Relaxed surfaces of PrFeGe3 (I4mm)

Miller indices refer to the conventional cell with roughly a = 4.4 Å, c = 9.9 Å. A slab's termination, or an adsorbate's site, needn't be the most stable one. Unless it was free, the lattice is the bulk crystal's, which may come from another functional.

A (001) slab (3 Fe, 9 Ge and 3 Pr atoms, net moment 3.1 μB), relaxed in r2SCAN with the first 5 atoms held:
15
Lattice="4.3681 0 0 0 4.3681 0 0 0 28.623" pbc="T T F"
Ge 2.184 0 12.727
Ge 0 2.184 12.727
Fe 2.184 2.184 13.606
Pr 0 0 15.287
Ge 2.184 2.184 15.896
Ge 2.184 0 7.935
Ge 0 2.184 7.935
Fe 0 0 8.522
Pr 2.184 2.184 10.422
Ge 0 0 10.864
Ge 2.184 0 17.68
Ge 0 2.184 17.68
Fe 0 0 18.582
Pr 2.184 2.184 20.23
Ge 0 0 20.87

A (100) slab (5 Fe, 15 Ge and 5 Pr atoms, net moment 8.1 μB), relaxed in r2SCAN:
25
Lattice="4.3681 0 0 0 9.894 0 0 0 24.2961" pbc="T T F"
Ge 2.184 0.911 7.705
Ge 0 2.374 7.724
Ge 0 7.191 7.792
Fe 2.184 8.383 7.841
Pr 2.184 4.763 7.991
Ge 2.184 2.352 10.039
Fe 0 3.26 9.991
Ge 0 5.562 9.952
Ge 2.184 7.32 9.978
Pr 0 9.857 9.958
Ge 2.184 0.558 12.148
Ge 0 2.372 12.148
Pr 2.184 4.949 12.148
Ge 0 7.331 12.148
Fe 2.184 8.177 12.148
Ge 2.184 2.352 14.257
Fe 0 3.26 14.305
Ge 0 5.562 14.344
Ge 2.184 7.32 14.318
Pr 0 9.857 14.338
Pr 2.184 4.763 16.306
Ge 0 7.191 16.504
Fe 2.184 8.383 16.455
Ge 2.184 0.911 16.591
Ge 0 2.374 16.572

A (112) slab (4 Fe, 12 Ge and 4 Pr atoms, net moment 6.7 μB), relaxed in r2SCAN with the first 10 atoms held:
20
Lattice="5.832 0 0 0 6.1774 0 0 0 24.6326" pbc="T T F"
Fe 1.134 3.089 10.4
Ge 5.403 1.544 11.244
Ge 5.403 4.633 11.244
Pr 2.56 0 11.29
Ge 3.077 3.089 11.613
Fe 5.331 0 13.02
Ge 3.767 1.544 13.864
Pr 0.924 3.089 13.91
Ge 3.767 4.633 13.864
Ge 1.441 0 14.233
Fe 2.789 0 7.78
Ge 4.895 0 8.738
Ge 1.191 1.526 8.654
Ge 1.191 4.652 8.654
Pr 4.11 3.089 8.816
Fe 3.78 3.089 15.695
Pr 5.152 0 16.35
Ge 2.087 1.593 16.504
Ge 2.087 4.584 16.504
Ge 5.785 3.089 16.889

A (101) slab (6 Fe, 18 Ge and 6 Pr atoms, net moment 8.4 μB), relaxed in r2SCAN with the first 12 atoms held:
30
Lattice="5.832 0 0 -2.5605 8.1004 0 0 0 27.5479" pbc="T T F"
Pr 4.196 0.661 11.776
Pr 0 4.711 11.776
Ge 1.207 1.868 12.74
Ge 2.842 5.918 12.74
Fe 2.77 3.592 13.095
Fe -1.426 7.642 13.095
Ge 4.713 2.808 14.02
Ge 0.516 6.858 14.02
Ge 5.403 0.173 14.738
Ge 1.207 4.224 14.738
Pr 2.56 1.321 15.772
Pr -1.636 5.372 15.772
Pr 5.79 0.044 8.081
Ge 2.86 1.194 8.6
Ge -1.303 5.322 8.731
Fe 4.363 2.959 9.085
Fe 0.234 7.033 9.229
Ge 0.623 2.312 9.849
Ge 2.181 5.948 9.81
Ge 2.775 3.556 10.759
Ge -1.383 7.654 10.789
Ge 1.178 6.601 16.649
Ge -0.4 2.513 16.857
Fe 5.349 0.167 17.114
Fe 1.162 4.278 17.169
Ge 3.102 3.335 18.128
Ge -1.022 7.595 18.068
Ge 3.707 0.842 18.764
Ge -0.519 4.957 18.788
Pr 2.497 6.068 19.317

A (213) slab (7 Fe, 21 Ge and 7 Pr atoms, net moment 11.2 μB), relaxed in r2SCAN with the first 12 atoms held:
35
Lattice="5.832 0 0 1.6358 9.6294 0 0 0 26.8772" pbc="T T F"
Ge 5.403 0.073 11.534
Ge 3.077 1.459 12.308
Ge 5.403 3.045 12.374
Pr 2.56 4.519 12.838
Fe 6.966 7.733 12.822
Ge 5.403 6.017 13.215
Ge 3.077 7.403 13.989
Ge 5.403 8.989 14.055
Pr 0.924 0.834 14.519
Fe 5.331 4.048 14.503
Ge 3.767 2.332 14.895
Ge 1.441 3.718 15.67
Ge 2.898 7.236 7.959
Fe 4.5 9.033 7.967
Pr 5.832 6.154 8.053
Ge 6.834 9.062 8.241
Ge 1.31 0.853 9.021
Fe 2.768 5.471 9.504
Pr 4.139 2.181 9.601
Ge 1.225 3.722 9.76
Ge 4.727 5.073 10.634
Ge 1.198 6.701 10.752
Fe 1.124 1.798 11.14
Pr 4.188 8.199 11.167
Ge 3.782 5.331 15.677
Pr 6.761 6.794 16.04
Fe 3.742 0.381 16.237
Ge 3.804 8.273 16.617
Ge 2.068 1.623 17.426
Ge 7.284 9.563 17.52
Pr 5.137 3.145 17.698
Fe 3.831 6.224 17.89
Ge 2.118 4.533 18.172
Ge 5.946 6.001 18.922
Ge 2.111 7.532 19.038

A (111) slab (8 Fe, 24 Ge and 8 Pr atoms, net moment 12.3 μB), relaxed in r2SCAN with the first 15 atoms held:
40
Lattice="6.1774 0 0 -3.0887 10.3649 0 0 0 27.0915" pbc="T T F"
Ge 3.089 4.383 11.411
Ge 1.544 0.898 11.941
Ge 4.633 0.898 11.941
Fe 0 6.919 12.203
Pr 3.089 8.524 12.703
Ge 0 9.105 12.885
Ge -1.544 5.62 13.415
Ge 1.544 5.62 13.415
Fe 0 1.277 13.677
Pr 3.089 2.881 14.178
Ge 0 3.462 14.359
Ge -1.544 10.342 14.889
Ge 1.544 10.342 14.889
Fe 3.089 5.999 15.151
Pr 0 7.603 15.652
Fe 0 3.282 7.86
Ge 0 5.517 8.356
Pr 3.089 4.614 8.524
Ge 1.534 1.838 8.966
Ge 4.644 1.838 8.966
Fe 3.089 7.875 9.379
Ge 3.089 10.173 9.506
Pr 0 9.429 9.887
Ge -1.429 6.532 10.361
Ge 1.429 6.532 10.361
Fe 3.089 2.195 10.703
Pr 0 3.795 11.284
Ge 3.089 8.216 15.825
Ge 1.522 4.742 16.353
Ge 4.655 4.742 16.353
Fe 3.089 0.33 16.615
Pr 0 1.976 17.079
Ge 3.089 2.406 17.493
Ge -1.492 9.4 17.856
Ge 1.492 9.4 17.856
Fe 0 5.26 18.144
Pr 3.089 6.788 18.426
Ge 0 7.48 18.836
Ge 1.802 3.94 19.038
Ge 4.375 3.94 19.038
